Relaxed point defects in Mo4Hf3TaC8 (P63/mmc)

Each is one defect in a periodic cell, named by the atoms that it adds and removes. Nearby atoms may have rearranged, and its site needn't be the most stable one. Unless it was free, the lattice is the bulk crystal's, which may come from another functional.

One interstitial H atom (C16HHf6Mo8Ta2), relaxed in r2SCAN with the lattice free:
33
Lattice="3.1222 5.407 0 3.1222 -5.407 0 0 0 -10.5507" pbc="T T T"
C 1.503 0.879 -9.256
C 4.743 0.879 -9.256
C 3.123 3.647 -9.255
C 3.123 -1.831 -9.225
Mo 3.123 -3.607 -7.932
Mo 1.547 -0.916 -7.932
Mo 4.699 -0.916 -7.932
H 3.123 -0.059 -7.932
Ta 3.123 1.822 -7.932
C 3.123 -1.831 -6.639
C 1.503 0.879 -6.608
C 4.743 0.879 -6.608
C 3.123 3.647 -6.609
Hf 3.123 -0.004 -5.272
Hf 1.565 2.698 -5.282
Hf 4.681 2.698 -5.282
Mo 3.123 -5.4 -5.217
C 3.123 -3.648 -3.949
C 1.53 -0.891 -3.949
C 4.717 -0.891 -3.949
C 3.123 1.795 -3.935
Ta 3.123 -1.814 -2.657
Mo 1.568 0.895 -2.657
Mo 4.678 0.895 -2.657
Mo 3.123 3.588 -2.657
C 3.123 -3.648 -1.364
C 1.53 -0.891 -1.365
C 4.717 -0.891 -1.365
C 3.123 1.795 -1.378
Mo 3.123 -5.4 -0.096
Hf 3.123 -0.004 -0.041
Hf 1.565 2.698 -0.031
Hf 4.681 2.698 -0.031
